Relaxed structures from a DFT study of Al(NMe2)3 adsorbed on bare Mo(110)

They can include metastable forms and reference structures, such as a clean host or a free molecule. Learned potentials proposed many of the starting structures, and made any amorphous part.

A slab (AlC6H18Mo64N3), relaxed in r2SCAN+rVV10 with the first 32 atoms held:
92
Lattice="10.8912 0 0 -3.6304 10.2683 0 0 0 31" pbc="T T F"
Mo 0.908 1.284 5
Mo 3.63 1.284 5
Mo 6.353 1.284 5
Mo 9.076 1.284 5
Mo 0 3.851 5
Mo 2.723 3.851 5
Mo 5.446 3.851 5
Mo 8.168 3.851 5
Mo -0.908 6.418 5
Mo 1.815 6.418 5
Mo 4.538 6.418 5
Mo 7.261 6.418 5
Mo -1.815 8.985 5
Mo 0.908 8.985 5
Mo 3.63 8.985 5
Mo 6.353 8.985 5
Mo 0 0 7.223
Mo 2.723 0 7.223
Mo 5.446 0 7.223
Mo 8.168 0 7.223
Mo -0.908 2.567 7.223
Mo 1.815 2.567 7.223
Mo 4.538 2.567 7.223
Mo 7.261 2.567 7.223
Mo -1.815 5.134 7.223
Mo 0.908 5.134 7.223
Mo 3.63 5.134 7.223
Mo 6.353 5.134 7.223
Mo -2.723 7.701 7.223
Mo 0 7.701 7.223
Mo 2.723 7.701 7.223
Mo 5.446 7.701 7.223
Mo 0.906 1.286 9.444
Mo 6.348 1.286 9.444
Mo 8.171 3.848 9.445
Mo -0.004 3.851 9.45
Mo 4.534 6.419 9.444
Mo 0.91 8.982 9.445
Mo 3.631 1.283 9.456
Mo 9.09 1.27 9.46
Mo 2.723 3.85 9.46
Mo 5.445 3.85 9.456
Mo -0.917 6.423 9.452
Mo 1.812 6.421 9.45
Mo 7.245 6.426 9.464
Mo -1.828 8.997 9.464
Mo 3.647 8.976 9.46
Mo 6.373 8.971 9.463
Mo 8.161 0.006 11.548
Mo 2.742 0.029 11.552
Mo 5.447 0.013 11.581
Mo -0.913 2.587 11.575
Mo 1.819 2.586 11.578
Mo 4.545 2.561 11.595
Mo 7.248 2.558 11.58
Mo -1.797 5.093 11.584
Mo 0.913 5.128 11.591
Mo 3.614 5.125 11.578
Mo 6.33 5.106 11.551
Mo 0.041 7.696 11.585
Mo 2.701 7.698 11.575
Mo 0.006 0.056 11.729
Mo -2.672 7.662 11.653
Mo 5.392 7.679 11.729
Al 6.95 8.56 13.801
N -2.389 7.447 13.997
N 10.831 0.148 14.115
H -1.571 5.501 14.083
H 7.552 5.545 14.111
H -0.289 7.261 14.104
N 5.274 7.721 14.113
H -0.866 8.933 14.108
H 2.065 0.298 14.217
H 8.782 0.732 14.238
H 5.783 5.651 14.219
H 4.092 9.489 14.228
H 9.937 2.027 14.476
C 8.439 6.059 14.463
C -1.091 7.935 14.47
H 3.209 7.994 14.462
H 1.198 1.771 14.584
H 4.12 6.026 14.595
C 1.174 0.681 14.71
C 9.746 0.963 14.684
C 5.15 6.384 14.713
C 4.163 8.501 14.676
H 8.48 5.994 15.56
H -1.026 7.931 15.568
H 1.236 0.455 15.785
H 9.682 0.837 15.775
H 5.389 6.398 15.787
H 4.258 8.602 15.767

A slab (AlC6H18Mo64N3), relaxed in r2SCAN+rVV10 with the first 32 atoms held:
92
Lattice="10.8912 0 0 -3.6304 10.2683 0 0 0 31" pbc="T T F"
Mo 0.908 1.284 5
Mo 3.63 1.284 5
Mo 6.353 1.284 5
Mo 9.076 1.284 5
Mo 0 3.851 5
Mo 2.723 3.851 5
Mo 5.446 3.851 5
Mo 8.168 3.851 5
Mo -0.908 6.418 5
Mo 1.815 6.418 5
Mo 4.538 6.418 5
Mo 7.261 6.418 5
Mo -1.815 8.985 5
Mo 0.908 8.985 5
Mo 3.63 8.985 5
Mo 6.353 8.985 5
Mo 0 0 7.223
Mo 2.723 0 7.223
Mo 5.446 0 7.223
Mo 8.168 0 7.223
Mo -0.908 2.567 7.223
Mo 1.815 2.567 7.223
Mo 4.538 2.567 7.223
Mo 7.261 2.567 7.223
Mo -1.815 5.134 7.223
Mo 0.908 5.134 7.223
Mo 3.63 5.134 7.223
Mo 6.353 5.134 7.223
Mo -2.723 7.701 7.223
Mo 0 7.701 7.223
Mo 2.723 7.701 7.223
Mo 5.446 7.701 7.223
Mo 3.628 1.282 9.45
Mo 9.076 1.284 9.442
Mo 2.729 3.829 9.446
Mo 0.002 3.851 9.448
Mo 5.435 3.855 9.431
Mo 1.812 6.42 9.444
Mo 4.561 6.419 9.447
Mo 3.633 8.981 9.447
Mo 0.902 1.279 9.454
Mo 6.332 1.299 9.467
Mo 8.147 3.863 9.469
Mo -0.905 6.412 9.46
Mo 7.261 6.418 9.451
Mo -1.813 8.984 9.462
Mo 0.914 8.983 9.46
Mo 6.354 8.991 9.455
Mo 7.262 2.566 11.55
Mo 3.634 5.123 11.542
Mo 10.885 0.008 11.588
Mo -0.902 2.562 11.576
Mo 1.809 2.569 11.576
Mo -1.799 5.137 11.585
Mo 0.915 5.14 11.591
Mo -2.707 7.712 11.569
Mo 0.01 7.694 11.597
Mo 2.719 7.692 11.587
Mo 5.433 7.71 11.582
Mo 1.817 10.25 11.574
Mo -0.911 10.257 11.574
Mo 4.548 10.265 11.573
Mo 4.527 2.559 11.768
Mo 6.362 5.149 11.752
N 4.636 2.441 14.008
Al 4.684 4.386 13.975
N 6.44 5.206 14.017
H 5.463 7.094 14.149
H 6.68 1.886 14.18
H 2.53 2.604 14.272
H 7.764 3.568 14.302
H 7.248 7.152 14.272
H 5.539 0.565 14.416
H 3.178 0.953 14.415
H 8.534 5.156 14.35
H 1.933 5.49 14.386
C 6.35 6.578 14.542
C 5.705 1.638 14.605
C 3.374 2.011 14.638
C 7.624 4.596 14.63
N 3.722 5.025 15.37
C 2.337 5.415 15.402
H 6.258 6.576 15.636
H 5.746 1.783 15.695
H 3.422 2.142 15.727
H 7.554 4.616 15.728
H 2.197 6.399 15.879
H 1.711 4.694 15.959
H 5.32 4.606 16.676
C 4.277 4.942 16.701
H 4.258 5.913 17.222
H 3.724 4.231 17.339

A slab (AlC6H18Mo64N3), relaxed in r2SCAN+rVV10 with the first 32 atoms held:
92
Lattice="10.8912 0 0 -3.6304 10.2683 0 0 0 31" pbc="T T F"
Mo 0.908 1.284 5
Mo 3.63 1.284 5
Mo 6.353 1.284 5
Mo 9.076 1.284 5
Mo 0 3.851 5
Mo 2.723 3.851 5
Mo 5.446 3.851 5
Mo 8.168 3.851 5
Mo -0.908 6.418 5
Mo 1.815 6.418 5
Mo 4.538 6.418 5
Mo 7.261 6.418 5
Mo -1.815 8.985 5
Mo 0.908 8.985 5
Mo 3.63 8.985 5
Mo 6.353 8.985 5
Mo 0 0 7.223
Mo 2.723 0 7.223
Mo 5.446 0 7.223
Mo 8.168 0 7.223
Mo -0.908 2.567 7.223
Mo 1.815 2.567 7.223
Mo 4.538 2.567 7.223
Mo 7.261 2.567 7.223
Mo -1.815 5.134 7.223
Mo 0.908 5.134 7.223
Mo 3.63 5.134 7.223
Mo 6.353 5.134 7.223
Mo -2.723 7.701 7.223
Mo 0 7.701 7.223
Mo 2.723 7.701 7.223
Mo 5.446 7.701 7.223
Mo 3.628 1.282 9.45
Mo 9.076 1.284 9.442
Mo 2.73 3.829 9.446
Mo 0.003 3.85 9.448
Mo 5.435 3.856 9.431
Mo 1.813 6.42 9.444
Mo 4.561 6.419 9.447
Mo 3.632 8.981 9.447
Mo 0.902 1.279 9.454
Mo 6.332 1.299 9.468
Mo 8.147 3.864 9.469
Mo -0.904 6.412 9.46
Mo 7.261 6.418 9.451
Mo -1.813 8.984 9.462
Mo 0.914 8.983 9.46
Mo 6.354 8.991 9.454
Mo 7.263 2.565 11.548
Mo 3.636 5.124 11.545
Mo 10.884 0.008 11.588
Mo -0.901 2.561 11.575
Mo 1.809 2.57 11.577
Mo -1.798 5.137 11.583
Mo 0.916 5.14 11.591
Mo -2.708 7.712 11.569
Mo 0.011 7.694 11.597
Mo 2.719 7.692 11.588
Mo 5.435 7.709 11.581
Mo 1.817 10.25 11.575
Mo -0.912 10.256 11.573
Mo 4.548 10.264 11.573
Mo 4.527 2.558 11.765
Mo 6.362 5.149 11.754
N 4.626 2.441 14.005
Al 4.693 4.386 13.976
N 6.462 5.184 14.015
H 6.662 1.86 14.184
H 5.51 7.082 14.175
H 2.52 2.627 14.264
H 7.766 3.526 14.278
H 8.557 5.103 14.339
H 7.295 7.117 14.292
H 5.504 0.552 14.41
H 3.149 0.967 14.401
H 1.984 5.599 14.415
C 5.683 1.623 14.604
C 3.357 2.022 14.629
C 7.64 4.553 14.617
C 6.39 6.551 14.559
N 3.751 5.029 15.382
C 2.379 5.462 15.427
H 5.721 1.763 15.694
H 3.403 2.146 15.719
H 7.576 4.563 15.714
H 6.304 6.534 15.653
H 1.726 4.739 15.947
H 2.271 6.426 15.951
H 5.333 4.51 16.671
C 4.3 4.873 16.708
H 3.726 4.153 17.318
H 4.309 5.822 17.269

A slab (AlC6H18Mo64N3), relaxed in rev-vdW-DF2 with the first 32 atoms held:
92
Lattice="10.9054 0 0 -3.6351 10.2817 0 0 0 31.0403" pbc="T T F"
Mo 0.909 1.286 5.006
Mo 3.635 1.286 5.006
Mo 6.361 1.286 5.006
Mo 9.088 1.286 5.006
Mo 0 3.856 5.006
Mo 2.727 3.856 5.006
Mo 5.453 3.856 5.006
Mo 8.179 3.856 5.006
Mo -0.909 6.426 5.006
Mo 1.817 6.426 5.006
Mo 4.544 6.426 5.006
Mo 7.27 6.426 5.006
Mo -1.817 8.997 5.006
Mo 0.909 8.997 5.006
Mo 3.635 8.997 5.006
Mo 6.361 8.997 5.006
Mo 0 0 7.232
Mo 2.727 0 7.232
Mo 5.453 0 7.232
Mo 8.179 0 7.232
Mo -0.909 2.57 7.232
Mo 1.817 2.57 7.232
Mo 4.544 2.57 7.232
Mo 7.27 2.57 7.232
Mo -1.817 5.141 7.232
Mo 0.909 5.141 7.232
Mo 3.635 5.141 7.232
Mo 6.361 5.141 7.232
Mo -2.727 7.711 7.232
Mo 0 7.711 7.232
Mo 2.727 7.711 7.232
Mo 5.453 7.711 7.232
Mo 0.907 1.287 9.456
Mo 3.635 1.286 9.466
Mo 6.357 1.288 9.454
Mo 9.104 1.272 9.47
Mo -0.002 3.857 9.459
Mo 2.728 3.854 9.468
Mo 5.452 3.855 9.466
Mo 8.181 3.853 9.455
Mo -0.92 6.434 9.463
Mo 1.816 6.427 9.459
Mo 4.542 6.428 9.456
Mo 7.253 6.437 9.478
Mo -1.834 9.009 9.477
Mo 0.912 8.996 9.454
Mo 3.653 8.986 9.47
Mo 6.382 8.982 9.477
Mo 2.742 0.029 11.567
Mo 5.455 0.012 11.594
Mo 8.173 0.004 11.559
Mo -0.912 2.593 11.585
Mo 1.821 2.588 11.594
Mo 4.551 2.565 11.608
Mo 7.26 2.565 11.594
Mo -1.801 5.103 11.589
Mo 0.915 5.136 11.604
Mo 3.618 5.13 11.592
Mo 6.341 5.115 11.568
Mo 0.043 7.709 11.588
Mo 2.705 7.707 11.588
Mo -2.676 7.678 11.684
Mo 0.007 0.059 11.753
Mo 5.4 7.684 11.751
Al 6.947 8.582 13.835
N -2.379 7.488 14.031
N 10.802 0.177 14.137
N 5.269 7.713 14.135
H -0.898 9.029 14.128
H 8.726 0.701 14.211
H -1.503 5.564 14.191
H 7.625 5.551 14.155
H 5.844 5.65 14.235
H -0.266 7.367 14.164
H 2.026 0.378 14.287
H 4.037 9.461 14.254
H 9.843 2.038 14.482
C 8.488 6.105 14.533
H 3.19 7.931 14.497
C -1.098 8.025 14.513
H 1.108 1.841 14.632
H 4.153 5.976 14.605
C 9.679 0.961 14.685
C 5.18 6.366 14.732
C 4.138 8.469 14.706
C 1.109 0.743 14.762
H 8.486 6.07 15.642
H -1.05 8.045 15.621
H 1.148 0.521 15.847
H 9.592 0.827 15.783
H 5.414 6.384 15.816
H 4.238 8.573 15.805

A slab (AlC6H18Mo64N3), relaxed in vdW-DF2 with the first 32 atoms held:
92
Lattice="11.1831 0 0 -3.7277 10.5435 0 0 0 31.8308" pbc="T T F"
Mo 0.932 1.318 5.134
Mo 3.727 1.318 5.134
Mo 6.523 1.318 5.134
Mo 9.319 1.318 5.134
Mo 0 3.954 5.134
Mo 2.796 3.954 5.134
Mo 5.592 3.954 5.134
Mo 8.387 3.954 5.134
Mo -0.932 6.59 5.134
Mo 1.864 6.59 5.134
Mo 4.66 6.59 5.134
Mo 7.456 6.59 5.134
Mo -1.864 9.226 5.134
Mo 0.932 9.226 5.134
Mo 3.727 9.226 5.134
Mo 6.523 9.226 5.134
Mo 0 0 7.417
Mo 2.796 0 7.417
Mo 5.592 0 7.417
Mo 8.387 0 7.417
Mo -0.932 2.636 7.417
Mo 1.864 2.636 7.417
Mo 4.66 2.636 7.417
Mo 7.456 2.636 7.417
Mo -1.864 5.272 7.417
Mo 0.932 5.272 7.417
Mo 3.727 5.272 7.417
Mo 6.523 5.272 7.417
Mo -2.796 7.907 7.417
Mo 0 7.907 7.417
Mo 2.796 7.907 7.417
Mo 5.592 7.907 7.417
Mo 0.928 1.318 9.703
Mo 3.727 1.317 9.707
Mo 6.517 1.322 9.696
Mo 9.338 1.304 9.715
Mo 0.001 3.954 9.7
Mo 2.797 3.952 9.711
Mo 5.592 3.954 9.707
Mo 8.388 3.951 9.697
Mo -0.946 6.599 9.706
Mo 1.864 6.588 9.7
Mo 4.658 6.593 9.703
Mo 7.435 6.608 9.729
Mo -1.888 9.238 9.729
Mo 0.935 9.225 9.697
Mo 3.747 9.212 9.715
Mo 6.548 9.208 9.734
Mo 8.372 0.009 11.843
Mo 2.81 0.027 11.865
Mo 5.588 0.009 11.888
Mo 4.667 2.63 11.903
Mo 7.444 2.635 11.888
Mo -0.931 2.658 11.875
Mo 1.868 2.651 11.888
Mo -1.85 5.24 11.868
Mo 6.505 5.248 11.865
Mo 0.937 5.268 11.897
Mo 3.712 5.26 11.886
Mo 0.036 7.904 11.867
Mo 2.775 7.899 11.877
Mo -2.752 7.881 12.018
Mo 0.005 0.052 12.073
Mo 5.543 7.88 12.071
Al 7.116 8.801 14.258
N -2.497 7.72 14.549
N 11.033 0.146 14.585
H 8.955 0.687 14.638
N 5.42 7.949 14.582
H -0.991 9.245 14.634
H 7.82 5.759 14.658
H 5.986 5.88 14.712
H 4.159 9.686 14.685
H 1.98 0.371 14.765
H -1.628 5.811 14.914
H -0.398 7.612 14.893
H 10.06 1.999 14.992
H 3.342 8.169 15.007
C 9.886 0.926 15.141
H 1.056 1.813 15.131
H 4.31 6.207 15.099
C 8.614 6.338 15.113
C -1.234 8.296 15.097
C 1.069 0.723 15.235
C 5.331 6.59 15.203
C 4.278 8.721 15.163
H 9.768 0.745 16.22
H 8.464 6.358 16.203
H -1.295 8.433 16.187
H 4.41 8.868 16.245
H 1.101 0.48 16.308
H 5.579 6.624 16.274
